Relaxed point defects in Na6Mg3Ge4Se12 (P2)

Each is one defect in a periodic cell, named by the atoms that it adds and removes. Nearby atoms may have rearranged, and its site needn't be the most stable one. Unless it was free, the lattice is the bulk crystal's, which may come from another functional.

Mg in place of one Se atom (Ge12Mg10Na18Se35, charge -2), relaxed in r2SCAN:
75
Lattice="0 -11.7699 0 -9.0288 0 7.5743 -11.3115 0 -7.6012" pbc="T T T"
Na -11.331 -8.01 -7.538
Se -10.348 -5.937 -5.899
Ge -11.322 -0.484 -5.898
Se -10.144 -10.058 -5.712
Na -9.174 -7.978 -3.959
Na -12.424 -9.807 -3.858
Na -12.358 -5.91 -3.867
Na -8.952 -0.268 -3.913
Na -5.636 -9.665 -3.763
Na -9.184 -4.077 -3.81
Na -5.797 -6.059 -3.672
Se -14.81 -5.875 -2.132
Se -14.791 -9.913 -1.912
Se -7.988 -9.936 -1.906
Se -11.216 -11.765 -1.754
Se -4.473 -11.732 -1.751
Se -18.154 -11.577 -1.754
Se -11.209 -7.89 -1.798
Se -4.364 -7.892 -1.836
Se -11.199 -3.889 -1.802
Se -4.609 -3.897 -1.76
Se -17.958 -7.866 -1.701
Se -7.976 -5.802 -1.714
Se -7.927 -2.077 -1.74
Se -14.721 -1.975 -1.501
Ge -3.383 -5.834 -1.19
Ge -6.777 -0.072 -1.235
Ge -13.473 -11.658 -1.11
Ge -16.927 -5.855 -0.903
Ge -10.205 -5.925 -0.867
Mg -13.485 -4.158 -0.789
Mg -17.275 -1.972 -0.834
Na -6.755 -7.88 -0.052
Mg -3.404 -9.852 0.014
Mg -10.049 -9.732 -0.03
Na -13.694 -7.7 -0.005
Mg -20.273 -4.169 -0.035
Mg -6.863 -3.981 0.001
Mg -10.128 -1.989 0.003
Mg -17.079 -9.794 0.108
Mg -3.366 -1.92 0.051
Ge -6.799 -0.06 1.135
Ge -3.374 -5.843 1.187
Ge -13.331 -11.427 1.263
Se -17.658 -2.542 1.524
Mg -15.042 -2.453 1.535
Ge -10.496 -5.9 1.572
Ge -16.789 -5.654 1.607
Se -13.89 -4.763 1.571
Se -5.65 -2.067 1.639
Se -9.097 -11.763 1.651
Se -2.45 -11.688 1.679
Se -9.04 -3.867 1.684
Se -5.636 -9.908 1.818
Se -12.099 -9.536 1.806
Se -15.972 -8.058 1.768
Se -8.976 -7.883 1.798
Se -2.464 -7.919 1.835
Se -5.657 -5.763 1.758
Se -2.209 -3.86 1.785
Se -12.326 -1.719 1.781
Se -15.574 -11.635 1.889
Na -4.669 -7.901 3.749
Na -7.892 -5.879 3.653
Na -11.377 -3.755 3.737
Na -4.584 -3.818 3.731
Na -4.491 -0.088 3.711
Na -7.973 -9.788 3.784
Na -11.118 -0.152 3.912
Na -11.022 -7.988 3.979
Se -6.904 -4.079 5.641
Se -10.176 -5.791 5.668
Se -10.244 -10.039 5.917
Se -10.151 -2.151 6.045
Ge -9.061 -0.146 6.836

Mg in place of one Se atom (Ge12Mg10Na18Se35, charge -4), relaxed in r2SCAN:
75
Lattice="0 -11.7699 0 -9.0288 0 7.5743 -11.3115 0 -7.6012" pbc="T T T"
Na -11.342 -8.018 -7.542
Mg -11.15 -4.092 -7.43
Ge -11.332 -0.413 -5.862
Se -10.376 -6.007 -5.827
Se -10.106 -10.021 -5.732
Na -9.172 -8.017 -3.896
Na -8.872 -0.155 -3.89
Na -12.379 -9.766 -3.793
Na -12.381 -5.894 -3.807
Na -9.208 -4.059 -3.776
Na -15.73 -0.036 -3.762
Na -15.901 -3.825 -3.722
Na -5.862 -6.119 -3.646
Se -14.821 -5.983 -2.081
Se -7.69 -9.812 -1.92
Se -18.193 -11.608 -1.773
Se -14.791 -9.818 -1.824
Se -4.39 -7.881 -1.836
Se -11.196 -7.816 -1.775
Se -11.269 -3.832 -1.793
Ge -13.314 -0.128 -1.773
Se -18.017 -7.916 -1.679
Se -7.981 -5.737 -1.67
Se -4.617 -3.903 -1.711
Se -7.83 -2.061 -1.721
Se -4.398 -0.015 -1.704
Se -10.77 -11.52 -1.631
Se -15.091 -2.294 -1.33
Ge -3.374 -5.839 -1.181
Ge -6.708 -0.039 -1.201
Ge -16.967 -5.912 -0.907
Ge -10.231 -5.842 -0.864
Mg -17.529 -2.091 -0.881
Mg -13.566 -4.207 -0.727
Mg -16.915 -9.875 0.033
Mg -3.415 -9.83 0
Mg -10.034 -9.682 0.045
Na -13.712 -7.788 0.009
Na -6.715 -7.816 0.011
Mg -10.109 -1.844 -0.028
Mg -6.832 -3.933 0.056
Mg -3.343 -1.908 0.1
Ge -13.301 -11.565 0.707
Ge -3.359 -5.84 1.203
Ge -6.746 -0.03 1.182
Mg -15.246 -2.491 1.335
Se -17.971 -2.522 1.51
Ge -10.488 -5.832 1.576
Ge -16.831 -5.685 1.616
Se -12.235 -1.725 1.624
Se -15.503 -11.67 1.707
Se -2.477 -11.618 1.679
Se -12.195 -9.667 1.707
Se -13.939 -4.737 1.677
Se -9.011 -3.829 1.702
Se -5.604 -2.042 1.704
Se -9.007 -11.736 1.761
Se -5.601 -9.865 1.845
Se -15.998 -8.046 1.811
Se -8.987 -7.859 1.79
Se -2.458 -7.916 1.849
Se -5.632 -5.725 1.815
Se -2.197 -3.857 1.832
Na -14.517 -9.785 3.642
Na -7.92 -5.96 3.636
Na -11.488 -3.712 3.693
Na -7.979 -9.776 3.81
Na -11.244 -0.057 3.77
Na -11.09 -7.979 3.886
Na -4.613 -8.019 3.864
Se -7.056 -4.227 5.636
Se -10.194 -5.759 5.671
Se -10.271 -10.019 5.884
Se -10.142 -2.156 6.094
Ge -9.091 -0.118 6.851

Mg in place of one Se atom (Ge12Mg10Na18Se35, charge +3, atomic moments summing to 0.5 μB), relaxed in r2SCAN:
75
Lattice="0 -11.7699 0 -9.0288 0 7.5743 -11.3115 0 -7.6012" pbc="T T T"
Ge -11.328 -0.034 -6.459
Se -10.127 -2.045 -6.002
Se -10.102 -9.912 -5.805
Se -10.224 -5.778 -5.765
Na -12.473 -5.824 -3.852
Na -12.499 -9.809 -3.807
Na -5.715 -9.782 -3.828
Na -9.12 -7.93 -3.839
Na -9.267 -3.781 -3.84
Na -9.242 -0.089 -3.775
Mg -5.471 -1.906 -3.626
Se -7.751 -2.081 -1.951
Se -8.07 -9.905 -1.896
Se -11.238 -7.898 -1.871
Se -4.383 -7.95 -1.853
Se -7.924 -5.725 -1.945
Se -4.612 -3.927 -1.856
Se -4.52 -0.063 -1.945
Se -18.076 -11.619 -1.807
Se -14.836 -10.01 -1.791
Se -17.971 -7.721 -1.844
Se -14.657 -5.779 -1.799
Se -11.297 -3.844 -1.801
Se -18.128 -3.843 -1.724
Se -11.329 -0.069 -1.627
Se -14.811 -2.142 -1.529
Ge -6.809 -11.764 -1.267
Ge -10.169 -5.891 -1.257
Ge -3.351 -5.906 -1.268
Ge -16.89 -5.746 -1.083
Ge -13.639 -0.133 -1.09
Mg -17.159 -9.634 -0.167
Mg -13.349 -4.011 -0.198
Mg -17.133 -1.737 -0.215
Na -6.799 -7.877 -0.058
Mg -6.766 -4.011 -0.055
Mg -10.084 -2.037 -0.074
Mg -10.208 -9.843 -0.032
Mg -3.282 -9.74 0.025
Na -13.578 -7.93 -0.002
Mg -3.355 -1.944 -0.001
Ge -10.184 -5.868 1.109
Ge -3.41 -5.83 1.112
Ge -6.759 -0.089 1.098
Ge -16.951 -5.912 1.341
Ge -13.591 -0.104 1.28
Se -8.975 -3.881 1.629
Se -5.602 -2.087 1.552
Se -9.082 -0.044 1.579
Se -2.322 -11.724 1.675
Se -2.216 -3.874 1.693
Se -5.552 -9.956 1.756
Se -15.992 -8.048 1.77
Se -9.182 -7.894 1.766
Se -2.371 -7.843 1.798
Se -5.664 -5.773 1.754
Se -12.465 -5.729 1.768
Se -12.36 -9.972 1.867
Se -12.637 -2.199 1.915
Se -15.812 -0.415 2.077
Na -7.893 -9.707 3.723
Na -11.275 -7.929 3.749
Na -7.854 -5.761 3.746
Na -4.523 -0.192 3.749
Na -11.119 -0.131 3.709
Na -4.516 -7.898 3.786
Na -14.671 -6.155 3.77
Na -11.068 -3.822 3.756
Na -4.511 -3.796 3.764
Se -10.262 -9.9 5.703
Se -10.124 -5.779 5.694
Se -10.223 -2.044 5.882
Ge -9.07 -0.033 6.359
Na -9.056 -7.86 7.535
Mg -9.051 -3.949 7.546

Mg in place of one Se atom (Ge12Mg10Na18Se35, charge -1, atomic moments summing to 0.6 μB), loosely relaxed in r2SCAN:
75
Lattice="0 -11.7699 0 -9.0288 0 7.5743 -11.3115 0 -7.6012" pbc="T T T"
Na -11.312 -8.004 -7.531
Se -10.257 -5.901 -5.867
Ge -11.307 -0.477 -5.901
Se -10.12 -10.049 -5.715
Na -12.419 -9.816 -3.854
Na -9.164 -8 -3.914
Na -12.327 -5.894 -3.866
Na -8.951 -0.28 -3.907
Na -5.605 -9.663 -3.727
Na -9.166 -4.04 -3.749
Na -5.808 -6.097 -3.583
Se -14.782 -5.886 -2.154
Se -14.799 -9.918 -1.898
Se -7.981 -9.934 -1.898
Se -11.217 -11.766 -1.753
Se -18.147 -11.579 -1.751
Se -11.216 -7.885 -1.798
Se -4.36 -7.905 -1.805
Se -11.243 -3.886 -1.778
Se -4.591 -3.91 -1.764
Se -4.465 -11.74 -1.746
Se -17.961 -7.881 -1.748
Se -7.981 -5.797 -1.702
Se -7.924 -2.077 -1.729
Se -14.737 -1.966 -1.488
Ge -3.379 -5.845 -1.173
Ge -6.769 -0.072 -1.232
Ge -13.472 -11.664 -1.12
Ge -16.935 -5.852 -1.079
Ge -10.216 -5.917 -0.877
Mg -13.532 -4.143 -0.762
Mg -17.291 -1.978 -0.831
Mg -3.393 -9.862 0.033
Mg -10.05 -9.738 -0.04
Na -6.763 -7.877 -0.022
Na -13.675 -7.784 -0.033
Mg -6.851 -3.981 0.011
Mg -10.118 -1.983 0.002
Mg -17.075 -9.8 0.094
Mg -3.364 -1.917 0.052
Ge -6.798 -0.068 1.136
Ge -3.36 -5.85 1.199
Ge -13.335 -11.441 1.252
Ge -16.772 -5.691 1.374
Ge -10.52 -5.866 1.548
Se -17.601 -2.631 1.524
Mg -15.057 -2.326 1.538
Se -14.226 -4.753 1.582
Se -5.645 -2.071 1.64
Se -9.097 -11.755 1.652
Se -2.431 -11.696 1.695
Se -9.046 -3.861 1.684
Se -5.641 -9.912 1.818
Se -12.085 -9.578 1.822
Se -15.975 -7.997 1.786
Se -9.039 -7.856 1.807
Se -2.406 -7.905 1.842
Se -5.639 -5.766 1.785
Se -2.176 -3.872 1.778
Se -12.356 -1.757 1.791
Se -15.589 -11.531 1.885
Na -7.918 -5.874 3.621
Na -4.631 -7.945 3.719
Na -4.547 -3.79 3.715
Na -4.497 -0.087 3.707
Na -7.995 -9.799 3.765
Na -11.294 -3.727 3.8
Na -11.115 -0.156 3.918
Na -11.032 -8.01 4.007
Se -6.925 -4.062 5.591
Se -10.163 -5.816 5.694
Se -10.242 -10.039 5.931
Se -10.142 -2.144 6.055
Ge -9.051 -0.136 6.838
Mg -9.011 -4.182 7.541

Mg in place of one Se atom (Ge12Mg10Na18Se35, charge -3, atomic moments summing to 0.6 μB), relaxed in r2SCAN:
75
Lattice="0 -11.7699 0 -9.0288 0 7.5743 -11.3115 0 -7.6012" pbc="T T T"
Na -11.334 -8.016 -7.549
Mg -11.158 -4.113 -7.489
Se -10.367 -5.997 -5.854
Ge -11.319 -0.445 -5.874
Se -10.111 -10.036 -5.726
Na -9.161 -8.003 -3.915
Na -8.906 -0.204 -3.9
Na -12.399 -9.784 -3.833
Na -12.369 -5.894 -3.828
Na -9.191 -4.061 -3.809
Na -15.766 -0.056 -3.808
Na -5.826 -6.093 -3.65
Se -14.806 -5.962 -2.089
Se -7.836 -9.871 -1.897
Se -14.819 -9.821 -1.857
Se -18.182 -11.584 -1.776
Se -11.195 -7.853 -1.779
Se -4.379 -7.884 -1.827
Se -11.238 -3.857 -1.803
Se -4.422 -11.759 -1.724
Se -10.948 -11.617 -1.706
Se -17.985 -7.905 -1.69
Se -7.976 -5.762 -1.692
Se -4.61 -3.898 -1.721
Se -7.867 -2.067 -1.731
Ge -13.408 -11.745 -1.44
Se -14.951 -2.174 -1.408
Ge -3.372 -5.834 -1.178
Ge -6.727 -0.056 -1.214
Ge -16.944 -5.902 -0.903
Ge -10.214 -5.874 -0.869
Mg -17.453 -2.054 -0.924
Mg -13.526 -4.195 -0.753
Mg -3.413 -9.838 0.019
Mg -10.035 -9.707 0.001
Na -13.684 -7.762 0.012
Na -6.736 -7.837 -0.01
Mg -6.839 -3.955 0.037
Mg -10.105 -1.91 -0.024
Mg -16.999 -9.841 0.078
Mg -3.347 -1.913 0.089
Ge -13.307 -11.513 0.98
Ge -3.355 -5.839 1.201
Ge -6.763 -0.045 1.161
Mg -15.225 -2.476 1.347
Se -17.907 -2.524 1.456
Ge -10.498 -5.854 1.568
Ge -16.817 -5.682 1.614
Se -13.957 -4.717 1.634
Se -9.045 -11.743 1.696
Se -2.465 -11.646 1.694
Se -9.023 -3.846 1.688
Se -5.621 -2.051 1.686
Se -12.243 -1.727 1.671
Se -15.536 -11.669 1.795
Se -5.619 -9.882 1.833
Se -12.149 -9.619 1.782
Se -15.971 -8.051 1.798
Se -8.998 -7.865 1.792
Se -2.455 -7.917 1.846
Se -5.633 -5.738 1.797
Se -2.195 -3.856 1.819
Na -7.912 -5.935 3.627
Na -14.561 -9.74 3.721
Na -11.45 -3.726 3.724
Na -7.987 -9.782 3.787
Na -4.637 -7.964 3.797
Na -4.57 -3.83 3.827
Na -11.175 -0.095 3.828
Na -11.055 -7.975 3.949
Se -6.99 -4.196 5.615
Se -10.18 -5.759 5.677
Se -10.266 -10.03 5.907
Se -10.137 -2.153 6.078
Ge -9.079 -0.129 6.848

Ge in place of one Na atom (Ge13Mg9Na17Se36, charge +1), relaxed in r2SCAN:
75
Lattice="0 -11.7699 0 -9.0288 0 7.5743 -11.3115 0 -7.6012" pbc="T T T"
Na -11.322 -7.875 -7.563
Ge -11.323 -0.07 -6.411
Se -10.155 -2.095 -5.968
Se -10.079 -9.95 -5.718
Se -10.095 -5.937 -5.497
Na -12.474 -9.814 -3.827
Na -15.846 -7.898 -3.786
Ge -9.036 -7.801 -3.803
Na -12.54 -5.761 -3.792
Na -9.054 -3.72 -3.801
Na -9.043 -0.191 -3.807
Na -15.832 -0.133 -3.8
Se -7.996 -5.925 -2.098
Se -8.005 -9.95 -1.899
Se -11.211 -7.892 -1.94
Se -11.263 -11.756 -1.75
Se -14.785 -9.922 -1.846
Se -17.979 -7.911 -1.784
Se -4.396 -7.876 -1.849
Se -14.731 -5.758 -1.8
Se -11.375 -3.867 -1.804
Se -18.037 -11.746 -1.741
Se -4.466 -11.739 -1.736
Se -18.173 -3.909 -1.704
Se -4.581 -3.876 -1.745
Se -14.744 -2.062 -1.675
Se -7.935 -2.096 -1.64
Ge -10.219 -5.848 -1.264
Ge -3.386 -5.849 -1.187
Ge -13.566 -0.061 -1.201
Ge -6.764 -0.071 -1.201
Ge -16.989 -5.877 -1.139
Mg -16.952 -9.882 -0.007
Mg -10.165 -9.881 -0.031
Mg -3.389 -9.818 -0.006
Na -13.554 -7.887 -0.021
Na -6.77 -7.877 -0.046
Mg -13.562 -3.932 -0.016
Mg -16.946 -1.939 -0.014
Mg -10.173 -1.942 -0.02
Mg -3.388 -1.908 -0.008
Mg -6.662 -3.84 0.085
Ge -10.137 -5.876 1.109
Ge -16.904 -5.843 1.234
Ge -3.394 -5.848 1.178
Ge -13.549 -0.06 1.161
Ge -6.777 -0.017 1.166
Se -12.377 -2.062 1.637
Se -15.852 -11.752 1.712
Se -9.077 -11.744 1.704
Se -2.309 -11.732 1.722
Se -8.952 -3.907 1.673
Se -2.2 -3.873 1.739
Se -5.565 -1.993 1.682
Se -12.328 -9.923 1.809
Se -5.558 -9.895 1.831
Se -9.141 -7.909 1.754
Se -2.384 -7.874 1.843
Se -12.395 -5.76 1.769
Se -5.665 -5.743 1.804
Se -15.753 -3.861 1.775
Se -15.899 -7.882 1.912
Na -14.634 -9.817 3.788
Na -7.901 -9.787 3.781
Na -11.277 -7.898 3.75
Na -14.583 -5.761 3.761
Na -7.905 -5.804 3.782
Na -11.256 -3.762 3.76
Na -4.568 -3.761 3.81
Na -11.282 -0.134 3.76
Se -10.244 -9.895 5.73
Se -10.145 -5.74 5.758
Se -10.231 -1.992 5.879
Ge -9.024 -0.016 6.397
Mg -9.15 -3.837 7.482

Ge in place of one Na atom (Ge13Mg9Na17Se36, charge +3), relaxed in r2SCAN:
75
Lattice="0 -11.7699 0 -9.0288 0 7.5743 -11.3115 0 -7.6012" pbc="T T T"
Ge -11.334 -0.083 -6.35
Se -10.163 -2.12 -5.979
Se -10.086 -9.914 -5.692
Se -10.061 -6.16 -5.353
Na -12.599 -9.831 -3.85
Na -15.859 -7.857 -3.778
Ge -9.036 -7.884 -3.8
Na -12.593 -5.712 -3.821
Na -15.865 -3.745 -3.778
Na -9.034 -3.738 -3.808
Na -9.052 -0.244 -3.8
Na -15.847 -0.127 -3.79
Se -8.019 -6.159 -2.245
Se -11.102 -7.95 -2.127
Se -8 -9.904 -1.913
Se -4.391 -7.856 -1.854
Se -11.343 -3.874 -1.874
Se -11.272 -11.732 -1.764
Se -14.811 -9.917 -1.827
Se -14.721 -5.761 -1.752
Se -18.047 -11.758 -1.729
Se -4.458 -11.743 -1.736
Se -17.977 -7.93 -1.73
Se -4.592 -3.856 -1.728
Se -14.739 -2.059 -1.659
Se -18.153 -3.933 -1.646
Se -7.935 -2.11 -1.63
Ge -10.218 -5.857 -1.325
Ge -6.755 -0.075 -1.26
Ge -3.386 -5.831 -1.187
Ge -13.575 -0.053 -1.204
Ge -16.98 -5.91 -1.09
Mg -16.957 -9.931 -0.031
Mg -10.171 -9.921 -0.008
Mg -3.386 -9.794 -0.004
Na -13.552 -7.919 -0.032
Na -6.72 -7.845 -0.009
Na -0.06 -7.846 0.016
Mg -13.55 -3.918 -0.021
Mg -16.949 -1.955 -0.006
Mg -10.172 -1.945 -0.032
Mg -3.392 -1.91 0.001
Mg -6.603 -3.762 0.164
Ge -6.79 -11.727 1.146
Ge -10.136 -5.906 1.058
Ge -3.389 -5.83 1.175
Ge -13.555 -0.05 1.166
Ge -16.892 -5.86 1.295
Se -8.962 -3.931 1.617
Se -12.374 -2.051 1.621
Se -9.078 -11.751 1.687
Se -15.856 -11.733 1.733
Se -2.318 -11.743 1.732
Se -9.147 -7.93 1.7
Se -12.401 -5.769 1.705
Se -2.181 -3.857 1.713
Se -5.578 -1.922 1.69
Se -12.323 -9.91 1.79
Se -5.546 -9.868 1.823
Se -2.392 -7.856 1.849
Se -5.655 -5.694 1.821
Se -15.763 -3.876 1.832
Se -16.02 -7.954 2.098
Na -11.26 -7.864 3.747
Na -11.244 -3.747 3.737
Na -14.518 -9.836 3.816
Na -7.901 -9.763 3.784
Na -7.901 -5.763 3.782
Na -14.525 -5.717 3.783
Na -11.274 -0.111 3.751
Se -10.149 -5.705 5.742
Se -10.254 -9.865 5.754
Se -10.252 -1.918 5.877
Ge -9.02 -11.736 6.419
Mg -9.212 -3.763 7.389

Ge in place of one Na atom (Ge13Mg9Na17Se36, charge -1), relaxed in r2SCAN:
75
Lattice="0 -11.7699 0 -9.0288 0 7.5743 -11.3115 0 -7.6012" pbc="T T T"
Se -10.049 -2.397 -6.1
Se -9.897 -9.642 -5.789
Ge -11.453 -0.28 -5.739
Se -10.009 -5.914 -5.582
Ge -8.996 -7.989 -4.251
Na -12.436 -9.853 -3.883
Na -9.1 -0.147 -3.884
Na -12.425 -5.795 -3.829
Na -5.636 -5.812 -3.774
Na -8.983 -3.762 -3.82
Se -11.128 -7.882 -1.96
Se -14.764 -9.904 -1.874
Se -8.02 -9.898 -1.941
Se -17.945 -7.875 -1.853
Se -14.664 -5.745 -1.878
Se -4.538 -11.734 -1.799
Se -4.419 -7.885 -1.836
Se -7.854 -5.684 -1.798
Se -11.337 -3.888 -1.777
Se -4.568 -3.881 -1.765
Se -11.266 -11.739 -1.723
Se -14.738 -2.038 -1.678
Se -7.993 -2.033 -1.699
Se -18.118 -11.718 -1.559
Ge -16.939 -5.832 -1.254
Ge -10.125 -5.863 -1.233
Ge -3.397 -5.859 -1.185
Ge -13.567 -0.04 -1.189
Ge -6.823 -0.027 -1.236
Mg -10.153 -9.841 -0.052
Na -13.457 -7.861 -0.115
Mg -3.416 -9.887 -0.002
Mg -16.925 -9.823 -0.03
Na -6.806 -7.853 -0.048
Na -20.325 -7.832 -0.022
Mg -13.523 -3.941 -0.038
Mg -6.821 -3.922 -0.019
Mg -16.975 -1.91 -0.042
Mg -10.177 -1.947 -0.022
Mg -3.45 -1.925 -0.014
Ge -10.181 -5.881 1.144
Ge -16.836 -5.782 1.125
Ge -6.829 -0.041 1.135
Ge -3.381 -5.872 1.185
Ge -13.547 -0.041 1.18
Se -5.729 -2.08 1.63
Se -15.847 -11.709 1.724
Se -9.134 -11.748 1.668
Se -9.005 -3.908 1.73
Se -2.175 -3.92 1.73
Se -15.653 -3.847 1.719
Se -12.375 -2.044 1.65
Se -2.658 -0.049 1.653
Se -12.319 -9.906 1.829
Se -9.16 -7.91 1.807
Se -2.367 -7.902 1.832
Se -15.746 -7.799 1.77
Se -12.43 -5.762 1.793
Se -5.647 -5.753 1.814
Se -5.714 -9.875 1.85
Na -7.892 -5.846 3.741
Na -4.466 -3.732 3.731
Na -14.672 -9.78 3.765
Na -4.529 -7.913 3.757
Na -11.257 -3.72 3.813
Na -4.627 -0.121 3.812
Na -7.97 -9.915 3.912
Na -11.253 -7.955 3.852
Na -11.209 -0.104 3.87
Se -10.155 -5.753 5.722
Se -6.807 -3.905 5.703
Se -10.235 -9.925 5.926
Se -10.239 -1.926 5.992
Ge -9.068 -0.009 6.936
Mg -9.117 -3.84 7.386

Ge in place of one Na atom (Ge13Mg9Na17Se36, charge -3), relaxed in r2SCAN:
75
Lattice="0 -11.7699 0 -9.0288 0 7.5743 -11.3115 0 -7.6012" pbc="T T T"
Na -11.259 -7.851 -7.554
Se -9.907 -2.276 -6.028
Se -10.173 -5.785 -5.822
Se -9.899 -9.621 -5.632
Ge -11.379 -0.213 -5.643
Na -12.491 -9.826 -3.874
Na -12.421 -5.818 -3.858
Ge -9.043 -8.077 -3.814
Na -9.049 -3.826 -3.8
Na -9.047 -0.153 -3.804
Na -5.598 -9.823 -3.741
Na -5.675 -5.821 -3.747
Se -8.176 -9.617 -1.969
Ge -6.714 -0.208 -1.974
Se -14.809 -9.896 -1.867
Se -17.939 -7.905 -1.874
Se -11.269 -7.83 -1.917
Se -14.664 -5.758 -1.883
Se -18.097 -3.927 -1.88
Se -11.299 -11.723 -1.756
Se -4.408 -7.867 -1.835
Se -7.912 -5.778 -1.768
Se -4.574 -3.881 -1.789
Se -4.165 -11.731 -1.748
Se -11.44 -3.922 -1.747
Se -14.74 -2.042 -1.689
Se -8.199 -2.268 -1.58
Se -18.064 -11.699 -1.513
Ge -16.92 -5.869 -1.248
Ge -10.183 -5.845 -1.173
Ge -3.391 -5.836 -1.195
Ge -13.586 -0.027 -1.207
Mg -10.155 -9.813 -0.108
Mg -3.386 -9.913 0.001
Na -13.551 -7.856 -0.022
Na -6.821 -7.85 -0.047
Mg -13.56 -3.979 -0.017
Mg -20.266 -3.9 -0.028
Mg -6.866 -3.898 -0.009
Mg -16.923 -1.911 -0.042
Mg -10.201 -1.915 0.013
Mg -3.393 -1.832 -0.011
Mg -16.956 -9.806 0.072
Ge -6.802 -0.006 0.552
Ge -16.934 -5.84 1.139
Ge -10.203 -5.879 1.213
Ge -3.388 -5.836 1.182
Ge -13.532 -0.025 1.171
Se -9.054 -11.706 1.481
Se -5.727 -1.993 1.461
Se -5.725 -9.904 1.631
Se -2.612 -11.751 1.742
Se -15.821 -11.716 1.72
Se -15.683 -3.916 1.717
Se -12.384 -2.043 1.655
Se -12.305 -9.897 1.829
Se -9.179 -7.911 1.844
Se -2.37 -7.868 1.825
Se -12.458 -5.762 1.849
Se -5.661 -5.74 1.815
Se -9.028 -3.935 1.847
Se -2.203 -3.882 1.775
Se -15.833 -7.821 1.87
Na -4.595 -7.98 3.644
Na -4.546 -3.686 3.676
Na -4.731 -0.104 3.683
Na -7.903 -10.021 3.783
Na -7.902 -5.883 3.783
Na -11.214 -7.982 3.921
Na -11.263 -3.686 3.887
Na -11.078 -0.1 3.885
Se -10.145 -5.741 5.749
Se -10.079 -9.899 5.936
Se -10.08 -1.988 6.099
Ge -9.006 -0.004 7.011

Ge in place of one Na atom (Ge13Mg9Na17Se36, charge +2, atomic moments summing to 0.7 μB), loosely relaxed in r2SCAN:
75
Lattice="0 -11.7699 0 -9.0288 0 7.5743 -11.3115 0 -7.6012" pbc="T T T"
Na -11.338 -7.858 -7.572
Ge -11.333 -0.081 -6.391
Se -10.162 -2.114 -5.982
Se -10.085 -9.946 -5.711
Se -10.071 -6.059 -5.407
Na -12.539 -9.831 -3.85
Na -15.852 -7.874 -3.786
Ge -9.038 -7.838 -3.803
Na -12.571 -5.721 -3.806
Na -9.041 -3.724 -3.807
Na -9.046 -0.216 -3.803
Na -15.839 -0.124 -3.79
Se -8.016 -6.057 -2.194
Se -11.161 -7.919 -2.039
Se -8.002 -9.941 -1.899
Se -4.399 -7.864 -1.85
Se -11.268 -11.744 -1.756
Se -14.798 -9.919 -1.838
Se -17.977 -7.926 -1.756
Se -14.729 -5.763 -1.77
Se -11.356 -3.864 -1.842
Se -18.043 -11.751 -1.741
Se -4.459 -11.743 -1.733
Se -18.163 -3.925 -1.673
Se -4.587 -3.864 -1.73
Se -14.742 -2.062 -1.666
Se -7.934 -2.111 -1.626
Ge -10.223 -5.851 -1.304
Ge -3.388 -5.84 -1.186
Ge -13.571 -0.057 -1.198
Ge -6.756 -0.079 -1.22
Ge -16.988 -5.899 -1.11
Mg -16.959 -9.913 -0.02
Mg -10.165 -9.906 -0.017
Mg -3.387 -9.807 -0.004
Na -13.557 -7.909 -0.024
Na -6.753 -7.866 -0.03
Mg -13.555 -3.926 -0.02
Mg -16.951 -1.945 -0.013
Mg -10.17 -1.939 -0.023
Mg -3.389 -1.906 -0.004
Mg -6.619 -3.781 0.148
Ge -10.132 -5.895 1.074
Ge -6.783 -11.76 1.159
Ge -3.39 -5.839 1.176
Ge -13.551 -0.056 1.165
Ge -16.895 -5.848 1.269
Se -8.957 -3.923 1.642
Se -12.374 -2.059 1.629
Se -15.853 -11.743 1.722
Se -9.078 -11.746 1.702
Se -2.318 -11.74 1.726
Se -9.147 -7.924 1.724
Se -12.394 -5.767 1.728
Se -2.189 -3.864 1.719
Se -5.56 -1.95 1.702
Se -12.328 -9.915 1.803
Se -5.552 -9.88 1.826
Se -2.382 -7.862 1.845
Se -5.661 -5.72 1.811
Se -15.757 -3.863 1.804
Se -15.958 -7.914 2.011
Na -11.243 -3.757 3.742
Na -14.578 -9.834 3.816
Na -7.902 -9.77 3.783
Na -11.269 -7.88 3.753
Na -7.903 -5.783 3.782
Na -14.544 -5.723 3.771
Na -4.564 -3.757 3.823
Na -11.28 -0.115 3.754
Se -10.249 -9.874 5.746
Se -10.148 -5.723 5.751
Se -10.249 -1.947 5.863
Ge -9.023 -11.759 6.405
Mg -9.193 -3.782 7.414
